Relaxed point defects in TeBa2Be2O3 (R32)

Each is one defect in a periodic cell, named by the atoms that it adds and removes. Nearby atoms may have rearranged, and its site needn't be the most stable one. Unless it was free, the lattice is the bulk crystal's, which may come from another functional.

O in place of one Ba atom (Ba11Be12O19Te6, charge -1, atomic moments summing to 0.6 μB), loosely relaxed in r2SCAN:
48
Lattice="4.9937 -8.6493 0 -2.4968 -7.2077 7.8833 -7.4905 -1.4415 -7.8833" pbc="T T T"
Te -4.97 -5.852 -7.808
Ba -2.52 -7.143 -5.764
Ba -4.774 -2.823 -5.78
O -0.473 -7.211 -4.072
O -3.091 -11.453 -3.978
Be -2.51 -10.028 -3.994
Be 0.007 -8.664 -3.968
O -5.578 -7.135 -3.964
Be -5.039 -5.701 -4.032
O -3.529 -5.435 -3.976
O -6.001 -4.499 -3.993
Be -7.517 -4.235 -4.002
O -0.983 -9.838 -3.92
O -3.465 -8.807 -3.927
Be -4.996 -8.564 -3.933
Be -2.487 -4.307 -3.741
O -2.997 -2.858 -3.741
O -1.055 -4.748 -3.483
Ba -5.054 -11.473 -2.084
Ba -2.44 -7.092 -2.079
Ba -0.121 -11.606 -2.037
Ba -7.533 -6.942 -2.027
O -2.627 -12.886 -1.19
Te -5.071 -8.42 -0.129
Te -0.06 -8.727 -0.047
Te -4.868 -17.176 0.13
Te -2.583 -4.308 0.062
Te -2.519 -12.032 0.583
Ba 2.481 -10.062 2.013
Ba -0.029 -14.33 2.134
Ba -0.073 -5.903 2.089
O -0.985 -16.131 3.85
Be 2.517 -12.932 3.799
O 1.538 -8.313 3.81
O -0.969 -4.003 3.786
O 1.528 -11.775 3.863
O -2.979 -5.731 3.883
Be -2.473 -12.969 4.072
O -0.958 -12.687 4.12
Be 0.028 -11.493 4.133
Be -4.966 -8.623 4.106
Be 0.035 -8.609 4.089
O -0.961 -7.429 4.135
Be -2.48 -7.18 4.149
O -0.308 -10.044 4.455
O -3.573 -8.173 4.516
Ba 0.105 -14.561 5.837
Ba -2.471 -10.086 5.848

O in place of one Ba atom (Ba11Be12O19Te6, charge -3, atomic moments summing to 0.7 μB), loosely relaxed in r2SCAN:
48
Lattice="4.9937 -8.6493 0 -2.4968 -7.2077 7.8833 -7.4905 -1.4415 -7.8833" pbc="T T T"
Te -5.011 -5.789 -7.763
Ba -2.546 -7.174 -5.753
Ba -5.058 -2.883 -5.633
O -2.813 -11.476 -4.587
Be -2.471 -10.093 -4.045
O -0.504 -7.187 -3.995
O -3.477 -8.926 -3.87
Be -4.988 -8.637 -3.91
Be 0.01 -8.624 -3.88
O -5.511 -7.194 -3.937
Be -4.971 -5.748 -3.929
O -3.456 -5.504 -3.935
O -0.98 -9.78 -3.79
O -5.926 -4.589 -3.813
Be -2.489 -4.31 -3.699
Be -7.489 -4.145 -3.696
O -3.032 -2.867 -3.721
O -1.045 -4.705 -3.406
O -2.695 -12.17 -2.152
Ba -5.098 -11.431 -1.997
Ba -2.419 -7.192 -2.038
Ba -7.47 -6.884 -2.02
Ba -0.192 -11.507 -1.876
Te -4.879 -17.131 0.021
Te -5.089 -8.51 -0.017
Te 0.096 -8.534 -0.032
Te -2.573 -4.347 0.08
Te -2.594 -12.838 0.319
Ba 2.509 -10.095 2.022
Ba -0.054 -14.363 2.136
Ba -0.064 -5.796 2.167
Be 2.531 -12.915 3.848
O 1.522 -8.359 3.836
O -0.989 -16.107 3.903
O 1.515 -11.768 3.923
O -2.971 -5.723 3.857
O -0.969 -3.98 3.869
Be -2.494 -12.938 4.085
O -0.971 -12.681 4.11
Be 0.008 -11.486 4.125
Be -4.991 -8.635 4.104
Be 0.011 -8.619 4.072
O -0.961 -7.422 4.133
Be -2.482 -7.172 4.129
O -0.374 -10.045 4.425
O -3.567 -8.196 4.448
Ba 0.102 -14.474 5.819
Ba -2.486 -10.046 5.859

O in place of one Be atom (Ba12Be11O19Te6, charge -2), relaxed in r2SCAN:
48
Lattice="4.9937 -8.6493 0 -2.4968 -7.2077 7.8833 -7.4905 -1.4415 -7.8833" pbc="T T T"
Ba -2.504 -7.232 -5.989
Ba -5.077 -2.787 -5.761
O -3.849 -8.9 -4.745
Be -5.167 -8.563 -4.133
Be 0.201 -8.594 -4.053
O -0.429 -7.182 -4.07
O -3.483 -5.519 -4.138
O -0.726 -9.755 -4.021
O -5.652 -7.119 -3.955
Be -4.991 -5.732 -3.999
Be -2.511 -4.34 -4.008
O -8.45 -5.524 -3.918
O -3.002 -2.861 -3.929
O -5.957 -4.522 -3.848
O -6.062 -9.744 -3.675
Be -7.458 -4.403 -3.664
O -3.138 -11.641 -3.514
Ba -2.446 -8.199 -2.585
O -2.727 -10.784 -2.381
Ba -0.052 -11.395 -2.051
Ba -7.402 -7.312 -2.044
Ba -5.129 -11.503 -1.85
Te -2.449 -13.114 -0.004
Te 2.355 -4.306 0.028
Te -4.959 -8.619 0.112
Te 0.096 -8.587 0.058
Te -2.513 -4.131 0.069
Ba -2.411 -10.113 1.995
Ba -4.92 -5.689 1.983
Ba -0.133 -5.689 1.992
Ba 2.751 -9.766 2.26
Be -2.48 -12.94 3.802
O -3.475 -11.767 3.792
O -0.772 -16.003 3.895
Be 2.505 -12.934 3.943
O -0.96 -12.642 3.871
Be -4.916 -8.637 3.859
O -3.392 -8.431 3.865
O -0.986 -7.402 3.854
Be -2.496 -7.186 3.932
O -3.034 -5.735 3.911
O 1.539 -11.742 4.037
Be 0.031 -11.47 3.969
O -0.554 -10.048 3.965
Be -0.046 -8.604 3.971
Ba -0.003 -14.332 5.784
Ba -2.608 -10.168 5.777
Te -2.466 -7.253 7.659

O in place of one Be atom (Ba12Be11O19Te6, charge -4), loosely relaxed in r2SCAN:
48
Lattice="4.9937 -8.6493 0 -2.4968 -7.2077 7.8833 -7.4905 -1.4415 -7.8833" pbc="T T T"
Ba -5.3 -2.894 -5.736
Ba -2.405 -7.693 -5.484
O -0.792 -9.597 -4.267
O -2.922 -11.736 -4.201
O -5.675 -7.195 -4.121
O -3.46 -5.597 -4.065
Be -4.963 -5.826 -3.979
Be -7.475 -4.476 -3.95
Be -2.56 -4.345 -4.033
O -3.096 -2.877 -3.995
Be -5.128 -8.608 -3.917
Be 0.184 -8.533 -3.94
O -5.957 -4.684 -3.778
O -0.416 -7.12 -3.705
O -3.699 -8.841 -3.629
Ba -0.47 -11.229 -2.119
Ba -4.378 -11.053 -2.119
Ba -7.514 -7.292 -2.124
Ba -2.418 -7.641 -1.842
O -2.37 -10.027 -1.009
Te -2.552 -4.308 -0.124
Te -2.643 -13.338 0.121
Te 0.38 -8.493 0.142
Te -5.331 -8.514 0.193
Ba -2.517 -10.159 1.576
Ba 0.013 -5.68 1.906
Ba -4.975 -5.701 2.002
Ba 2.643 -10.101 2.111
O -0.567 -10.085 3.637
Be -0.039 -8.655 3.726
O -3.45 -8.461 3.66
O 1.518 -11.835 3.784
O -3.509 -11.742 3.753
Be 0.026 -11.481 3.809
Be -4.987 -8.666 3.795
O -1.009 -7.459 3.803
Be -2.526 -7.249 3.813
Be 2.49 -13.013 3.854
Be -2.511 -12.896 3.872
O -0.987 -12.634 3.867
O 1.442 -8.393 3.91
O -3.061 -5.803 3.89
O -0.978 -4.219 3.9
O -0.798 -16.002 4.011
Ba -2.506 -10.129 5.534
Ba 0.002 -14.246 5.79
Te -2.583 -7.312 7.631
Te 0.005 -11.404 7.754

O in place of one Be atom (Ba12Be11O19Te6, charge -1, atomic moments summing to 0.7 μB), relaxed in r2SCAN:
48
Lattice="4.9937 -8.6493 0 -2.4968 -7.2077 7.8833 -7.4905 -1.4415 -7.8833" pbc="T T T"
Ba -2.548 -7.215 -5.975
Ba -5.063 -2.779 -5.741
O -3.794 -8.919 -4.652
O -0.443 -7.196 -4.162
O -3.491 -5.489 -4.15
Be 0.185 -8.609 -4.051
Be -5.151 -8.549 -4.14
O -5.649 -7.108 -4.024
Be -4.994 -5.719 -4.019
Be -2.494 -4.334 -4.036
O -2.974 -2.851 -3.961
O -0.73 -9.783 -3.895
O -5.958 -4.509 -3.83
O -6.078 -9.721 -3.72
Be -7.453 -4.428 -3.675
O -3.155 -11.686 -3.35
Ba -2.41 -8.263 -2.531
O -2.646 -11.083 -2.139
Ba -7.401 -7.31 -2.126
Ba 0.118 -11.447 -2.048
Ba -5.298 -11.434 -1.875
Te -2.532 -12.957 -0.124
Te 2.34 -4.305 0.022
Te -4.972 -8.577 0.083
Te 0.135 -8.642 0.075
Te -2.491 -4.135 0.094
Ba -2.433 -10.047 2.036
Ba -4.944 -5.653 1.987
Ba -0.13 -5.72 1.958
Ba 2.779 -9.779 2.274
Be -2.484 -12.948 3.782
O -3.465 -11.77 3.771
Be -4.914 -8.619 3.842
O -1.003 -7.399 3.817
O -0.789 -16.002 3.852
Be 2.498 -12.918 3.911
O -0.963 -12.651 3.855
Be -0.062 -8.596 3.94
O -3.399 -8.406 3.89
Be -2.507 -7.162 3.92
O -3.049 -5.716 3.89
O -0.963 -4.076 3.916
O 1.537 -11.721 4.014
Be 0.02 -11.471 3.962
O -0.555 -10.044 4.002
Ba 0.016 -14.346 5.783
Ba -2.624 -10.161 5.793
Te -2.435 -7.223 7.689

O in place of one Be atom (Ba12Be11O19Te6, charge -3, atomic moments summing to 0.7 μB), loosely relaxed in r2SCAN:
48
Lattice="4.9937 -8.6493 0 -2.4968 -7.2077 7.8833 -7.4905 -1.4415 -7.8833" pbc="T T T"
Ba -5.216 -2.906 -5.882
Ba -2.409 -7.746 -5.522
O -0.78 -9.624 -4.46
O -2.987 -11.718 -4.075
O -5.686 -7.202 -4.112
Be 0.163 -8.569 -4.017
Be -4.982 -5.828 -4.037
O -3.47 -5.615 -4.018
O -5.97 -4.666 -3.951
Be -7.499 -4.469 -3.999
Be -2.572 -4.361 -4.012
O -3.114 -2.898 -4.039
Be -5.116 -8.596 -3.875
O -0.434 -7.16 -3.737
O -3.686 -8.798 -3.532
Ba -0.41 -11.269 -2.311
Ba -4.303 -10.946 -2.082
Ba -7.564 -7.262 -2.145
Ba -2.467 -7.349 -1.896
O -2.029 -9.757 -0.883
Te -2.56 -4.246 -0.109
Te 0.149 -8.648 0.048
Te -2.63 -13.241 0.077
Te -5.259 -8.458 0.163
Ba -2.536 -10.152 1.75
Ba -0.007 -5.748 1.923
Ba -4.967 -5.653 2.039
Ba 2.621 -10.115 2.154
O 1.5 -11.872 3.75
O -0.56 -10.096 3.685
O -3.45 -8.493 3.737
Be 2.482 -13.036 3.839
O -3.525 -11.768 3.828
Be 0.019 -11.503 3.837
Be -4.991 -8.687 3.812
Be -0.027 -8.668 3.776
O -1.005 -7.479 3.825
O -0.984 -4.227 3.824
Be -2.523 -12.925 3.901
O -1.008 -12.645 3.907
O 1.465 -8.398 3.917
Be -2.527 -7.274 3.861
O -3.066 -5.828 3.923
O -0.823 -16.04 4.008
Ba -2.477 -10.15 5.618
Ba -0.024 -14.319 5.773
Te -2.613 -7.32 7.648
Te 0.035 -11.513 7.775

Te in place of one Ba atom (Ba11Be12O18Te7, charge +2), loosely relaxed in r2SCAN:
48
Lattice="4.9937 -8.6493 0 -2.4968 -7.2077 7.8833 -7.4905 -1.4415 -7.8833" pbc="T T T"
Ba -2.541 -7.213 -5.833
Ba -5.073 -2.955 -5.8
Be -2.488 -10.092 -3.966
O -3.468 -5.5 -3.977
Be -2.494 -4.297 -4.023
O -3.053 -2.869 -3.951
O -3.015 -11.542 -3.944
O -5.986 -9.868 -3.901
O -0.973 -9.821 -3.936
O -3.486 -8.922 -3.941
Be -5 -8.68 -3.896
Be 0.007 -8.633 -3.94
O -5.52 -7.226 -3.853
O -0.543 -7.189 -3.941
Be -4.979 -5.779 -3.911
O -8.484 -5.504 -3.769
O -5.978 -4.608 -3.824
Be -7.486 -4.327 -3.827
Ba -4.996 -11.591 -2.076
Ba 0.081 -11.482 -2.068
Ba -7.507 -7.279 -2.072
Ba -2.501 -7.195 -2.1
Te -2.469 -4.327 -0.041
Te 2.445 -4.337 -0.037
Te -2.427 -12.538 0.311
Te -4.666 -8.92 0.283
Te -0.401 -8.788 0.327
Te -2.504 -10.095 1.813
Ba 2.515 -10.108 2.054
Ba -4.89 -5.769 2.092
Ba -0.022 -5.682 2.086
O -3.467 -11.752 3.723
O -0.579 -10.102 3.693
O -3.455 -8.395 3.704
Be -2.486 -12.957 3.807
Be -4.987 -8.654 3.811
Be -0.018 -8.657 3.828
O -0.969 -12.745 3.928
O 1.501 -11.789 3.913
Be -0.025 -11.542 3.853
Be -2.474 -7.218 3.901
O -0.964 -16.102 3.96
Be 2.483 -12.972 3.974
O -0.955 -7.443 3.977
O -3.029 -5.774 3.968
Ba -2.505 -10.091 5.64
Ba -0.014 -14.389 5.817
Te -2.487 -7.185 7.836

Te in place of one Ba atom (Ba11Be12O18Te7, charge -2), loosely relaxed in r2SCAN:
48
Lattice="4.9937 -8.6493 0 -2.4968 -7.2077 7.8833 -7.4905 -1.4415 -7.8833" pbc="T T T"
Te -4.98 -5.838 -7.842
Ba -2.438 -7.095 -5.885
Ba -4.655 -2.911 -5.775
O -0.458 -7.242 -4.078
Be -2.496 -10.053 -3.998
O -3.452 -8.827 -3.972
Be 0.029 -8.69 -3.981
Be -4.974 -8.573 -4.028
O -5.573 -7.153 -4.039
Be -5.032 -5.713 -4.035
O -3.519 -5.464 -4.016
O -5.969 -4.49 -3.967
Be -7.484 -4.248 -4.004
O -3.086 -11.478 -3.919
O -0.969 -9.859 -3.93
Be -2.485 -4.36 -3.682
O -2.961 -2.895 -3.645
O -1.097 -4.865 -3.314
Ba -5.173 -11.454 -2.164
Ba -7.616 -7.188 -2.234
Ba -2.389 -7.154 -2.077
Ba -0.104 -11.519 -1.972
Te -2.395 -13.301 -0.07
Te 0.191 -8.614 -0.14
Te -5.204 -8.154 -0.1
Te -2.567 -4.345 0.068
Te -9.809 -8.663 0.155
Te -3.551 -10.584 0.598
Ba -0.026 -5.883 1.94
Ba 2.54 -10.111 1.962
Ba -0.05 -14.249 2.21
Be 2.55 -12.959 3.744
O 1.54 -8.314 3.726
O -0.941 -4.007 3.731
O -0.965 -16.173 3.841
O 1.506 -11.848 3.767
Be 0.038 -8.674 3.924
O -0.99 -7.545 3.883
O -2.895 -5.763 3.907
Be -2.484 -7.249 4.03
Be -2.485 -13.012 4.133
Be 0.03 -11.529 4.111
Be -4.955 -8.655 4.137
O -0.984 -12.681 4.178
O -0.257 -10.071 4.43
O -3.553 -8.208 4.501
Ba -2.451 -10.144 5.833
Ba 0.206 -14.543 5.85

Te in place of one Ba atom (Ba11Be12O18Te7, charge +1, atomic moments summing to 0.6 μB), loosely relaxed in r2SCAN:
48
Lattice="4.9937 -8.6493 0 -2.4968 -7.2077 7.8833 -7.4905 -1.4415 -7.8833" pbc="T T T"
Ba -5.049 -2.935 -5.854
Ba -2.505 -7.192 -5.813
Be -2.497 -4.298 -4.059
Be -2.507 -10.081 -3.969
O -0.984 -9.833 -3.964
Be -4.978 -8.611 -3.967
O -3.486 -5.481 -3.979
O -3.058 -2.874 -3.999
O -3.069 -11.519 -3.927
O -3.465 -8.873 -3.948
Be -0.005 -8.645 -3.929
O -5.537 -7.178 -3.878
O -0.524 -7.195 -3.907
Be -5.002 -5.739 -3.944
O -8.442 -5.511 -3.889
O -5.977 -4.548 -3.856
Be -7.495 -4.296 -3.874
Ba -5.175 -11.503 -2.147
Ba 0.109 -11.505 -2.129
Ba -7.528 -7.197 -2.061
Ba -2.561 -7.171 -2.084
Te -5.004 -8.652 0.033
Te 2.454 -4.434 0.036
Te -2.468 -4.345 -0.037
Te -2.481 -12.666 0.135
Te -0.433 -8.879 0.236
Te -2.427 -10.36 1.62
Ba 2.54 -10.126 2.02
Ba -0.019 -5.806 2.113
Ba -4.886 -5.736 2.13
O -3.488 -11.8 3.675
O 1.542 -8.335 3.744
O 1.536 -11.839 3.825
Be -2.479 -12.959 3.856
Be 2.531 -12.988 3.907
Be -4.979 -8.654 3.852
O -3.485 -8.366 3.912
O -0.985 -16.113 3.97
O -0.97 -12.701 4.002
Be 0.035 -11.532 4.038
Be 0.045 -8.649 3.977
O -0.945 -7.474 4.047
Be -2.467 -7.243 3.982
O -2.984 -5.78 3.977
O -0.288 -10.08 4.369
Ba -2.504 -10.112 5.642
Ba 0.004 -14.461 5.813
Te 2.495 -15.834 7.859

Te in place of one Ba atom (Ba11Be12O18Te7, charge -1, atomic moments summing to 0.5 μB), loosely relaxed in r2SCAN:
48
Lattice="4.9937 -8.6493 0 -2.4968 -7.2077 7.8833 -7.4905 -1.4415 -7.8833" pbc="T T T"
Te -4.942 -5.832 -7.82
Ba -2.472 -7.185 -5.819
Ba -4.783 -2.89 -5.741
O -0.462 -7.244 -4.071
Be -2.51 -10.067 -3.96
Be 0.02 -8.692 -3.975
Be -4.987 -8.592 -4.009
O -5.578 -7.17 -4.024
Be -5.03 -5.734 -4.03
O -3.519 -5.481 -4.017
Be -7.494 -4.268 -3.978
O -3.09 -11.497 -3.916
O -0.982 -9.859 -3.923
O -3.468 -8.848 -3.944
O -5.98 -4.518 -3.949
O -2.976 -2.904 -3.752
Be -2.487 -4.362 -3.731
O -1.087 -4.833 -3.377
Ba -5.166 -11.458 -2.176
Ba -7.595 -7.185 -2.232
Ba -2.388 -7.139 -2.119
Ba -0.058 -11.529 -2.024
Te 0.126 -8.643 -0.066
Te -5.168 -8.267 -0.08
Te -2.453 -13.175 -0.046
Te -9.824 -8.653 0.124
Te -2.58 -4.356 0.065
Te -3.065 -10.279 0.367
Ba 2.553 -10.109 1.982
Ba -0.028 -5.866 1.972
Ba -0.069 -14.262 2.204
O 1.531 -8.334 3.746
O -0.975 -16.173 3.849
Be 2.533 -12.966 3.78
O 1.51 -11.834 3.799
O -0.955 -4.026 3.772
Be 0.025 -8.672 3.942
O -0.994 -7.529 3.913
O -2.932 -5.766 3.923
Be -2.495 -7.249 4.048
Be -2.487 -13.006 4.106
Be 0.023 -11.527 4.115
Be -4.958 -8.665 4.092
O -0.982 -12.689 4.159
O -0.274 -10.073 4.442
O -3.56 -8.231 4.483
Ba 0.166 -14.566 5.85
Ba -2.472 -10.142 5.837

Te in place of one Ba atom (Ba11Be12O18Te7, charge -3, atomic moments summing to 0.6 μB), loosely relaxed in r2SCAN:
48
Lattice="4.9937 -8.6493 0 -2.4968 -7.2077 7.8833 -7.4905 -1.4415 -7.8833" pbc="T T T"
Te -5.1 -5.764 -7.708
Te -7.396 -1.482 -7.707
Ba -2.553 -7.16 -5.9
Ba -4.794 -2.8 -5.695
O -0.522 -7.19 -4.178
Be -5.046 -8.594 -4.071
O -5.597 -7.154 -4.061
Be -5.084 -5.697 -4.056
Be -2.574 -10.074 -3.995
O -3.533 -8.859 -4.013
Be -0.039 -8.643 -4.01
O -3.567 -5.433 -4.039
Be -7.545 -4.288 -3.979
O -3.147 -11.505 -3.933
O -1.056 -9.81 -3.866
O -6.019 -4.485 -3.902
Be -2.551 -4.311 -3.693
O -3.031 -2.846 -3.665
O -1.143 -4.795 -3.381
Ba -7.504 -7.327 -2.169
Ba -2.484 -7.125 -2.17
Ba -5.21 -11.437 -2.097
Ba -0.238 -11.523 -1.874
Te 0.321 -8.347 -0.528
Te -2.888 -13.242 -0.346
Te -5.021 -8.508 -0.129
Te -2.606 -4.387 -0.004
Te -1.018 -10.428 1.489
Ba -0.303 -14.167 1.984
Ba 2.439 -10.138 1.959
Ba -0.166 -5.999 1.998
O -1.057 -16.158 3.63
O -2.96 -5.807 3.591
Be 2.53 -12.999 3.673
O 1.441 -8.304 3.663
O -0.958 -4.069 3.658
O 1.502 -11.896 3.936
Be -0.041 -8.749 3.946
O -1.09 -7.615 3.984
Be -2.577 -7.26 3.963
Be -2.539 -12.972 4.103
Be 0.002 -11.485 4.12
Be -5.054 -8.586 4.106
O -1.035 -12.651 4.188
O -3.677 -8.124 4.558
O -0.183 -10.067 4.729
Ba 0.402 -14.338 5.707
Ba -2.51 -10.081 5.82

Te in place of one Be atom (Ba12Be11O18Te7, charge +1, atomic moments summing to 0.6 μB), loosely relaxed in r2SCAN:
48
Lattice="4.9937 -8.6493 0 -2.4968 -7.2077 7.8833 -7.4905 -1.4415 -7.8833" pbc="T T T"
Ba -2.527 -7.204 -5.876
Ba -5.017 -2.919 -5.89
O -3.577 -8.903 -4.104
O -3.022 -2.875 -4.059
O -5.589 -7.18 -3.972
Be -5.039 -5.748 -4.007
O -3.519 -5.467 -3.978
Be -2.499 -4.311 -4.021
O -3.097 -11.529 -3.91
O -0.811 -9.943 -3.87
Be -5.106 -8.614 -3.861
Be 0.083 -8.626 -3.897
O -0.566 -7.251 -3.948
O -5.985 -4.533 -3.92
Be -7.501 -4.343 -3.871
O -6.005 -9.842 -3.799
Te -2.464 -9.907 -2.866
Ba -7.517 -7.229 -2.043
Ba -2.352 -6.752 -1.961
Ba -4.743 -3.114 -1.967
Ba -5.244 -11.748 -1.941
Te -4.868 -8.663 -0.191
Te -0.003 -8.705 -0.136
Te -2.505 -12.999 -0.036
Te 2.375 -4.401 0.032
Te -2.388 -4.154 0.163
Ba -2.462 -10.125 1.99
Ba -4.966 -5.781 1.952
Ba 2.522 -9.941 2.085
Ba -0.051 -5.832 2.064
O -0.93 -16.089 3.84
Be -2.502 -13.012 3.845
Be 2.5 -12.986 3.843
O -0.993 -12.756 3.821
Be -4.972 -8.648 3.816
O -3.019 -5.785 3.85
O -3.499 -11.838 3.949
O 1.499 -11.818 3.904
Be -0.017 -11.573 3.89
O -0.539 -10.125 3.939
O -3.462 -8.419 3.864
Be -2.499 -7.227 3.92
O -0.983 -4.072 3.946
Be -0.02 -8.679 3.968
O -0.992 -7.5 3.957
Ba 0.052 -14.416 5.776
Ba -2.499 -10.053 5.801
Te -2.495 -7.191 7.848

Ba in place of one O atom (Ba13Be12O17Te6, charge +4), loosely relaxed in r2SCAN:
48
Lattice="4.9937 -8.6493 0 -2.4968 -7.2077 7.8833 -7.4905 -1.4415 -7.8833" pbc="T T T"
Ba -5.022 -2.89 -5.961
Ba -2.395 -7.235 -5.779
O -0.942 -9.75 -4.059
O -5.578 -7.254 -4.08
O -5.973 -4.652 -4.128
O -3.023 -2.915 -4.1
Be -4.984 -8.652 -3.967
Be -4.992 -5.834 -4.025
Be -2.419 -10.018 -3.93
O -3.477 -8.919 -3.919
O -3.485 -5.562 -3.904
Be -2.531 -4.369 -3.917
Be -7.448 -4.308 -3.931
O -2.851 -11.486 -3.815
Be 0.015 -8.603 -3.838
O -0.436 -7.15 -3.773
Ba -0.075 -11.543 -2.252
Ba -7.558 -7.103 -2.134
Ba -4.773 -11.417 -2.025
Ba -2.51 -7.149 -1.99
Ba 2.401 -7.517 -1.787
Te -5.18 -8.573 -0.207
Te -9.872 -8.605 -0.075
Te -2.622 -4.141 0.025
Te -2.376 -12.991 0.114
Te -0.166 -8.558 0.51
Ba -3.197 -10.024 1.9
Ba 0.049 -5.356 1.908
Ba -0.013 -11.522 1.981
Ba 2.963 -9.885 2.072
Ba -4.947 -6.206 2.139
Be 0.167 -8.134 3.455
O 1.551 -8.464 3.804
O -3.502 -11.762 3.947
O -3.534 -8.326 3.889
O -1.032 -7.442 3.878
O -1.036 -3.946 3.872
Be 2.463 -12.907 4.005
Be -5.032 -8.693 3.997
Be -2.534 -7.133 3.975
O -3.094 -5.692 4.035
Be -2.484 -12.899 4.103
O -1 -16.18 4.174
O 1.491 -11.678 4.179
O -1.012 -12.448 4.315
Be 0.22 -11.912 4.953
Ba -2.573 -10.049 5.823
Te 0.115 -11.536 7.488

Ba in place of one O atom (Ba13Be12O17Te6, charge -2), loosely relaxed in r2SCAN:
48
Lattice="4.9937 -8.6493 0 -2.4968 -7.2077 7.8833 -7.4905 -1.4415 -7.8833" pbc="T T T"
Te -4.993 -5.797 -7.665
Ba -5.052 -2.825 -5.894
Ba -2.443 -7.171 -5.749
O -3.496 -8.88 -3.958
Be -4.992 -5.751 -3.968
O -5.945 -4.541 -3.963
O -3.128 -2.847 -3.969
Be -2.48 -10.022 -3.89
O -5.963 -9.806 -3.896
O -0.983 -9.701 -3.928
Be -5.008 -8.612 -3.866
O -5.554 -7.18 -3.902
O -3.474 -5.492 -3.859
Be -7.458 -4.301 -3.914
Be -2.532 -4.276 -3.887
O -2.949 -11.485 -3.846
Be 0.011 -8.529 -3.825
O -0.459 -7.065 -3.803
Ba -0.06 -11.528 -2.116
Ba -7.548 -7.248 -2.064
Ba -5.021 -11.549 -1.94
Ba -2.507 -7.197 -1.942
Te -5.122 -8.723 -0.135
Te -5.023 -17.19 -0.031
Te -2.583 -13.126 -0.007
Te 0.043 -8.623 -0.045
Te -2.354 -4.299 -0.007
Ba -0.011 -11.641 1.398
Ba -2.755 -9.922 1.961
Ba -4.779 -6.15 1.996
Ba 2.674 -9.879 2.134
Ba -0.068 -5.896 2.072
Be 2.52 -12.933 3.875
O -3.508 -11.662 3.925
O 1.532 -11.741 3.931
O -0.958 -4.017 3.872
Be -2.475 -12.805 3.959
O -0.981 -12.4 4.035
Be 0.047 -8.833 4.037
Be -5.068 -8.632 4.018
O -3.567 -8.354 3.975
Be -2.491 -7.25 4.027
O -2.935 -5.762 3.987
O -0.992 -16.058 4.056
O -1.026 -7.691 4.103
Be 0.072 -11.247 4.218
Ba -0.007 -14.258 5.82
Ba -2.382 -10.023 5.848

Ba in place of one O atom (Ba13Be12O17Te6, charge +3, atomic moments summing to 0.4 μB), loosely relaxed in r2SCAN:
48
Lattice="4.9937 -8.6493 0 -2.4968 -7.2077 7.8833 -7.4905 -1.4415 -7.8833" pbc="T T T"
Ba -5.013 -2.925 -5.935
Ba -2.421 -7.208 -5.82
O -0.959 -9.781 -4.052
O -5.956 -4.605 -4.061
O -2.987 -2.893 -4.092
Be -2.441 -10.04 -3.964
O -3.493 -8.927 -3.974
Be -5.002 -8.627 -3.954
O -5.542 -7.206 -4.027
Be -4.973 -5.784 -4.032
O -3.457 -5.522 -3.978
Be -7.454 -4.315 -3.961
Be -2.484 -4.345 -3.95
O -2.91 -11.5 -3.877
Be -0.017 -8.612 -3.86
O -0.489 -7.161 -3.878
Ba -0.038 -11.521 -2.201
Ba -7.515 -7.059 -2.096
Ba -4.799 -11.408 -2.026
Ba -2.529 -7.138 -2.044
Te -5.143 -8.557 -0.168
Te -9.836 -8.592 -0.074
Te -2.385 -12.939 0.126
Te -0.183 -8.666 0.137
Te -2.591 -4.161 0.079
Ba -0.04 -11.419 2.007
Ba -3.067 -9.926 1.985
Ba 2.911 -9.801 2.042
Ba -0.007 -5.652 2.001
Ba -4.989 -6.154 2.157
Be 0.019 -8.429 3.819
O 1.509 -8.402 3.856
O -1.014 -7.373 3.943
O -1.004 -3.992 3.875
Be 2.482 -12.902 3.981
O -3.453 -11.752 3.952
Be -5.027 -8.665 4.001
O -3.534 -8.285 3.964
Be -2.524 -7.105 4.02
O -3.095 -5.676 3.999
O -1.026 -16.173 4.128
Be -2.47 -12.93 4.059
O 1.507 -11.685 4.17
O -0.964 -12.602 4.281
Be 0.192 -11.867 4.895
Ba -2.577 -10.041 5.846
Ba -0.04 -14.717 6.029
Te 0.088 -11.552 7.499

Ba in place of one O atom (Ba13Be12O17Te6, charge +1, atomic moments summing to 0.4 μB), relaxed in r2SCAN:
48
Lattice="4.9937 -8.6493 0 -2.4968 -7.2077 7.8833 -7.4905 -1.4415 -7.8833" pbc="T T T"
Te -4.994 -5.793 -7.735
Ba -5.051 -2.862 -5.91
Ba -2.461 -7.205 -5.783
Be -4.981 -5.755 -3.978
O -8.456 -5.474 -3.955
O -5.952 -4.561 -3.985
O -3.054 -2.87 -4.028
Be -2.474 -10.041 -3.88
O -5.986 -9.807 -3.9
O -0.982 -9.741 -3.946
O -3.5 -8.906 -3.944
O -5.532 -7.184 -3.885
O -0.446 -7.107 -3.88
O -3.464 -5.495 -3.885
Be -7.463 -4.313 -3.883
Be -2.501 -4.306 -3.898
O -2.951 -11.499 -3.793
Be -5.011 -8.621 -3.85
Be -0.007 -8.572 -3.797
Ba -0.02 -11.528 -2.217
Ba -7.521 -7.215 -2.068
Ba -5.045 -11.543 -1.977
Ba -2.52 -7.154 -2.04
Te -4.988 -17.203 -0.054
Te -5.072 -8.628 -0.078
Te -0.055 -8.6 -0.055
Te -2.541 -13.015 0.025
Te -2.385 -4.296 0.023
Ba 0.017 -11.543 1.4
Ba -2.853 -9.963 2.09
Ba 0.002 -5.823 2.119
Ba 2.766 -9.82 2.183
Ba -4.966 -6.13 2.199
Be -2.453 -12.856 3.915
Be 2.513 -12.925 3.872
O -0.941 -12.495 3.862
O 1.534 -11.719 3.862
O -3.475 -11.707 3.973
Be 0.018 -8.786 3.963
Be -5.046 -8.649 4.047
O -3.558 -8.32 3.954
O -2.984 -5.741 3.97
O -1.024 -7.631 4.052
Be -2.494 -7.208 4.058
O -1.012 -16.121 4.172
Be 0.058 -11.312 4.172
Ba -0.001 -14.284 5.888
Ba -2.404 -10.033 5.901
